Relaxed structures: Ag(001) on SrO(001) (rock salt structure)

The metal film is strained to fit the substrate, and the learned potential PET-MAD placed it. DFT then relaxed the substrate's upper half and the film's two nearest planes, with the rest of the film rigid.

The substrate's slab alone (20 O and 20 Sr atoms), relaxed in r2SCAN+rVV10:
40
Lattice="3.6347 7.2695 0 -7.2695 3.6347 0 0 0 27.9223" pbc="T T F"
Sr 0 -0.001 5.5
Sr -3.635 3.634 5.5
Sr 0 3.634 5.5
Sr -3.635 7.269 5.5
Sr 0 7.269 5.5
O -1.817 1.817 5.555
O -5.452 5.451 5.555
O -1.817 5.451 5.555
O 1.817 5.451 5.555
O -1.817 9.086 5.555
O 0 0 8.036
Sr -1.817 1.817 8.036
O -3.635 3.635 8.036
O 0 3.635 8.036
Sr -5.452 5.452 8.036
Sr -1.817 5.452 8.036
Sr 1.817 5.452 8.036
O -3.635 7.27 8.036
O 0 7.27 8.036
Sr -1.817 9.087 8.036
Sr 0 0 10.616
O -1.817 1.817 10.644
Sr -3.635 3.635 10.616
Sr 0 3.634 10.616
O -5.452 5.452 10.644
O -1.817 5.452 10.644
O 1.817 5.452 10.644
Sr -3.635 7.269 10.616
Sr 0 7.269 10.616
O -1.817 9.086 10.644
O 0 0 13.099
O -3.635 3.634 13.099
O 0 3.634 13.099
O -3.635 7.269 13.099
O 0 7.269 13.099
Sr -1.818 1.817 13.16
Sr -5.452 5.452 13.16
Sr -1.818 5.452 13.16
Sr 1.817 5.452 13.16
Sr -1.818 9.087 13.16

The strained film alone (32 Ag atoms), relaxed in r2SCAN+rVV10:
32
Lattice="3.6347 7.2695 0 -7.2695 3.6347 0 0 0 27.9223" pbc="T T F"
Ag -2.239 2.802 15.403
Ag 0.487 3.71 15.403
Ag -5.874 4.619 15.403
Ag -3.148 5.528 15.403
Ag -0.422 6.436 15.403
Ag 2.304 7.345 15.403
Ag -4.057 8.254 15.403
Ag -1.331 9.162 15.403
Ag -0.421 1.893 17.418
Ag -4.056 3.711 17.418
Ag -1.33 4.619 17.418
Ag 1.396 5.528 17.418
Ag -4.965 6.437 17.418
Ag -2.239 7.345 17.418
Ag 0.487 8.254 17.418
Ag -3.147 10.072 17.418
Ag -2.237 2.804 19.462
Ag 0.489 3.713 19.462
Ag -5.871 4.622 19.462
Ag -3.145 5.53 19.462
Ag -0.419 6.439 19.462
Ag 2.307 7.348 19.462
Ag -4.054 8.256 19.462
Ag -1.328 9.165 19.462
Ag -0.419 1.896 21.5
Ag -4.054 3.713 21.5
Ag -1.328 4.622 21.5
Ag 1.398 5.53 21.5
Ag -4.963 6.439 21.5
Ag -2.237 7.348 21.5
Ag 0.489 8.256 21.5
Ag -3.145 10.074 21.5
